Relaxed crystal structures

AgBi5Ta4O18 (Cm), relaxed in HSE06:
{"group": "Cm", "cell": {"a": 5.482, "b": 25.349, "c": 5.549, "beta": 89.85}, "sites": [["Ag", "2a", 0.2474, 0, 0.005], ["Bi", "2a", 0.7287, 0, 0.4554], ["Bi", "4b", 0.7958, 0.1991, 0.4173], ["Bi", "4b", 0.2325, 0.2008, 0.9195], ["Ta", "4b", 0.2476, 0.0824, 0.5203], ["Ta", "4b", 0.7509, 0.0836, 0.0107], ["O", "2a", 0.3268, 0, 0.5441], ["O", "2a", 0.691, 0, 0.0603], ["O", "4b", 0.1832, 0.155, 0.5249], ["O", "4b", 0.8284, 0.155, 0.0418], ["O", "4b", 0.9865, 0.2483, 0.7129], ["O", "4b", 0.0324, 0.2489, 0.2088], ["O", "4b", 0.975, 0.0669, 0.7548], ["O", "4b", 0.0244, 0.0651, 0.2638], ["O", "4b", 0.4737, 0.0893, 0.81], ["O", "4b", 0.5458, 0.0831, 0.3213]]}

AgBiMnTeO6 (P21), relaxed in HSE06:
{"group": "P2_1", "cell": {"a": 5.513, "b": 5.675, "c": 8.181, "beta": 90.31}, "sites": [["Ag", "2a", 0.7446, 0.02, -0.0021], ["Bi", "2a", 0.7557, 0.943, 0.4807], ["Mn", "2a", 0.2507, -0.002, 0.7805], ["Te", "2a", 0.752, 0.5148, 0.7508], ["O", "2a", 0.8255, 0.4646, 0.9721], ["O", "2a", 0.4554, 0.3334, 0.7558], ["O", "2a", 0.959, 0.254, 0.6864], ["O", "2a", 0.6713, 0.5488, 0.5145], ["O", "2a", 0.0303, 0.7116, 0.6988], ["O", "2a", 0.5762, 0.8007, 0.782]]}

AgBi5Ta4O18 (Pmc21), relaxed in HSE06:
{"group": "Pmc2_1", "cell": {"a": 25.95, "b": 5.45, "c": 5.524}, "sites": [["Ag", "2a", 0, 0.2399, 0.0185], ["Bi", "2b", 0.5, 0.7806, 0.9442], ["Bi", "4c", 0.1812, 0.7808, 0.4183], ["Bi", "4c", 0.2801, 0.2644, 0.4619], ["Ta", "4c", 0.0754, 0.2557, 0.5149], ["Ta", "4c", 0.4099, 0.7434, 0.5158], ["O", "2a", 0, 0.3228, 0.5465], ["O", "2b", 0.5, 0.818, 0.5517], ["O", "4c", 0.15, 0.1665, 0.5447], ["O", "4c", 0.0653, 0.9779, 0.7643], ["O", "4c", 0.0898, 0.4723, 0.8072], ["O", "4c", 0.2385, 0.9939, 0.7292], ["O", "4c", 0.239, 0.4859, 0.7275], ["O", "4c", 0.342, 0.7127, 0.5148], ["O", "4c", 0.431, 0.4774, 0.7533], ["O", "4c", 0.4203, 0.9577, 0.82]]}

AgBi4ReO10 (P-1), relaxed in HSE06:
{"group": "P-1", "cell": {"a": 5.489, "b": 5.621, "c": 7.837, "alpha": 93.34, "beta": 103.45, "gamma": 85.75}, "sites": [["Re", "1a", 0, 0, 0], ["Ag", "1e", 0.5, 0.5, 0], ["Bi", "2i", 0.6855, 0.0034, 0.336], ["Bi", "2i", 0.1851, 0.4789, 0.3383], ["O", "2i", 0.2671, 0.0776, 0.1827], ["O", "2i", 0.092, 0.221, 0.8629], ["O", "2i", 0.7955, 0.2349, 1.0949], ["O", "2i", 0.5028, 0.2626, 0.5218], ["O", "2i", -0.011, 0.2642, 0.4866]]}

NaBi4ReO10 (P-1), relaxed in HSE06:
{"group": "P-1", "cell": {"a": 5.611, "b": 5.928, "c": 7.336, "alpha": 92.93, "beta": 110.1, "gamma": 89.24}, "sites": [["Re", "1a", 0, 0, 0], ["Na", "1e", 0.5, 0.5, 0], ["Bi", "2i", 0.6027, -0.0662, 0.2954], ["Bi", "2i", 0.1784, 0.4705, 0.3449], ["O", "2i", 0.0177, 0.088, 0.2522], ["O", "2i", 0.2686, 0.1906, 1.0252], ["O", "2i", 0.7582, 0.2324, 0.9029], ["O", "2i", 0.5435, 0.2374, 0.4972], ["O", "2i", 0.1887, 0.3949, 0.6351]]}

AgBi5Nb4O18 (Pmc21), relaxed in HSE06:
{"group": "Pmc2_1", "cell": {"a": 25.785, "b": 5.464, "c": 5.537}, "sites": [["Ag", "2a", 0, 0.2389, 0.007], ["Bi", "2b", 0.5, 0.7814, 0.9434], ["Bi", "4c", 0.181, 0.7806, 0.4161], ["Bi", "4c", 0.2803, 0.2643, 0.461], ["Nb", "4c", 0.0755, 0.259, 0.4997], ["Nb", "4c", 0.4096, 0.7438, 0.5117], ["O", "2a", 0, 0.3194, 0.5526], ["O", "2b", 0.5, 0.8199, 0.5541], ["O", "4c", 0.1498, 0.1672, 0.5443], ["O", "4c", 0.0656, 0.9663, 0.7565], ["O", "4c", 0.0899, 0.4644, 0.8144], ["O", "4c", 0.2388, 0.9942, 0.7286], ["O", "4c", 0.2389, 0.4857, 0.7271], ["O", "4c", 0.342, 0.7127, 0.5152], ["O", "4c", 0.4306, 0.4785, 0.7568], ["O", "4c", 0.4195, 0.9576, 0.8238]]}

AgBi2TaTe2O10 (P-1), relaxed in HSE06:
{"group": "P-1", "cell": {"a": 5.747, "b": 5.686, "c": 7.88, "alpha": 88.72, "beta": 105.5, "gamma": 87.28}, "sites": [["Ta", "1a", 0, 0, 0], ["Ag", "1e", 0.5, 0.5, 0], ["Bi", "2i", 0.6059, 1.0033, 0.2653], ["Te", "2i", 0.1621, 0.4582, 0.3601], ["O", "2i", 0.1432, 0.238, 0.1689], ["O", "2i", 0.3255, 0.8229, 0.0677], ["O", "2i", 0.8871, 0.8296, 0.1838], ["O", "2i", 0.3827, 0.2406, 0.5182], ["O", "2i", 0.874, 0.3512, 0.3959]]}

AgBi2SbO4(TeO3)2 (P-1), relaxed in HSE06:
{"group": "P-1", "cell": {"a": 5.897, "b": 6.604, "c": 6.597, "alpha": 88.73, "beta": 112.06, "gamma": 88.35}, "sites": [["Sb", "1a", 0, 0, 0], ["Ag", "1e", 0.5, 0.5, 0], ["Bi", "2i", 0.6722, 0.0401, 0.3068], ["Te", "2i", 0.1531, 0.4484, 0.325], ["O", "2i", 0.1369, 0.2823, 0.0828], ["O", "2i", 0.3297, 0.8946, 0.0437], ["O", "2i", 1.0175, 0.9331, 0.2986], ["O", "2i", 0.3557, 0.2623, 0.5345], ["O", "2i", 0.8406, 0.3938, 0.3221]]}

AgBi2TaTe2O10 (P-1), relaxed in HSE06:
{"group": "P-1", "cell": {"a": 5.875, "b": 6.602, "c": 6.653, "alpha": 88.78, "beta": 112.55, "gamma": 87.38}, "sites": [["Ta", "1a", 0, 0, 0], ["Ag", "1e", 0.5, 0.5, 0], ["Bi", "2i", 0.6729, 0.0382, 0.3062], ["Te", "2i", 0.1512, 0.448, 0.3227], ["O", "2i", 0.1319, 0.2807, 0.0841], ["O", "2i", 0.3346, 0.8929, 0.05], ["O", "2i", 0.0223, 0.9344, 0.299], ["O", "2i", 0.3566, 0.2565, 0.5289], ["O", "2i", 0.8383, 0.3969, 0.3201]]}

Bi2CuSbO4(TeO3)2 (P-1), relaxed in r2SCAN:
{"group": "P-1", "cell": {"a": 5.746, "b": 6.634, "c": 6.791, "alpha": 86.54, "beta": 113.74, "gamma": 85.17}, "sites": [["Sb", "1a", 0, 0, 0], ["Cu", "1e", 0.5, 0.5, 0], ["Bi", "2i", 0.6615, 0.0462, 0.2994], ["Te", "2i", 0.1327, 0.4499, 0.294], ["O", "2i", 0.1259, 0.2846, 0.066], ["O", "2i", 0.3488, 0.8854, 0.0596], ["O", "2i", 0.0231, 0.9263, 0.2959], ["O", "2i", 0.3306, 0.2443, 0.5104], ["O", "2i", 0.7967, 0.4156, 0.2649]]}

AgBi2NbTe2O10 (P-1), relaxed in HSE06:
{"group": "P-1", "cell": {"a": 5.735, "b": 5.686, "c": 7.865, "alpha": 88.69, "beta": 105.43, "gamma": 87.36}, "sites": [["Nb", "1a", 0, 0, 0], ["Ag", "1e", 0.5, 0.5, 0], ["Bi", "2i", 0.6057, 0.0038, 0.2649], ["Te", "2i", 0.1628, 0.4584, 0.3599], ["O", "2i", 0.1446, 0.2377, 0.1686], ["O", "2i", 0.3259, 0.823, 0.0663], ["O", "2i", 0.8889, 0.8304, 0.1845], ["O", "2i", 0.3834, 0.241, 0.5183], ["O", "2i", 0.8737, 0.3511, 0.3956]]}

AgBi2TaTe2O10 (P-1), relaxed in HSE06:
{"group": "P-1", "cell": {"a": 5.506, "b": 5.635, "c": 17.208, "alpha": 97.33, "beta": 106.73, "gamma": 87.9}, "sites": [["Ta", "2i", -0.0643, 0.0347, 0.7566], ["Ag", "2i", 0.4837, 0.5104, 0.7639], ["Bi", "2i", 0.6626, 0.0123, 0.9126], ["Bi", "2i", 0.1739, 0.4632, 0.9281], ["Te", "2i", 0.3527, 1.0651, 0.5661], ["Te", "2i", -0.0678, 0.5133, 0.6341], ["O", "2i", 0.5177, 0.2674, -0.0097], ["O", "2i", 1.0074, 0.2605, 0.9965], ["O", "2i", 0.2406, 0.037, 0.8397], ["O", "2i", 0.7764, 0.7649, 0.7651], ["O", "2i", 0.7739, 0.2343, 0.8296], ["O", "2i", 0.6383, 1.1397, 0.6538], ["O", "2i", 0.0875, 0.3483, 0.7246], ["O", "2i", 0.0848, 0.8151, 0.672], ["O", "2i", 0.5567, 0.7925, 0.5154], ["O", "2i", -0.1796, 0.6034, 0.4187]]}

AgBi2TaTe2O10 (P-1), relaxed in HSE06:
{"group": "P-1", "cell": {"a": 5.474, "b": 5.338, "c": 9.692, "alpha": 77.76, "beta": 83.13, "gamma": 98.61}, "sites": [["Ta", "1a", 0, 0, 0], ["Ag", "1e", 0.5, 0.5, 0], ["Bi", "2i", 0.9709, 0.2629, 0.3441], ["Te", "2i", 0.4244, 0.838, 0.2552], ["O", "2i", 0.9908, 0.222, 0.1311], ["O", "2i", 0.2197, 0.8018, 0.1171], ["O", "2i", 0.6936, 0.7577, 0.1195], ["O", "2i", 0.3359, 0.4857, 0.3499], ["O", "2i", 0.1222, -0.0785, 0.3862]]}
